Relaxed crystal structures

YScO2 (R-3m), relaxed in PBEsol:
{"group": "R-3m", "cell": {"a": 3.536, "c": 18.115}, "sites": [["Y", "3a", 0, 0, 0], ["Sc", "3b", 0, 0, 0.5], ["O", "6c", 0, 0, 0.3898]]}

YWO4 (Cmmm), relaxed in r2SCAN:
{"group": "Cmmm", "cell": {"a": 6.789, "b": 6.955, "c": 3.31}, "sites": [["Y", "2a", 0, 0, 0], ["W", "2c", 0.5, 0, 0.5], ["O", "4h", 0.222, 0, 0.5], ["O", "4i", 0, 0.3251, 0]]}

KYCu2O4 (P4/mmm), relaxed in r2SCAN:
{"group": "P4/mmm", "cell": {"a": 3.846, "c": 7.036}, "sites": [["K", "1a", 0, 0, 0], ["Y", "1b", 0, 0, 0.5], ["Cu", "2h", 0.5, 0.5, 0.2795], ["O", "4i", 0, 0.5, 0.2978]]}

Y6Al3O (Cmc21), relaxed in r2SCAN:
{"group": "Cmc2_1", "cell": {"a": 11.795, "b": 13.975, "c": 6.216}, "sites": [["Y", "4a", 0, 0.0882, 0], ["Y", "4a", 0, 0.3064, 0.285], ["Y", "8b", 0.1585, 0.2934, 0.7984], ["Y", "8b", 0.2258, 0.4577, 0.3192], ["Al", "4a", 0, 0.4839, 0.5882], ["Al", "8b", 0.1129, 0.1215, 0.4709], ["O", "4a", 0, 0.2501, 0.9599]]}

YCoO3 (Pnma), relaxed in r2SCAN:
{"group": "Pnma", "cell": {"a": 5.413, "b": 7.358, "c": 5.131}, "sites": [["Y", "4c", 0.0697, 0.25, 0.4816], ["Co", "4a", 0, 0, 0], ["O", "4c", 0.4739, 0.25, 0.5968], ["O", "8d", 0.2, 0.5488, 0.6945]]}
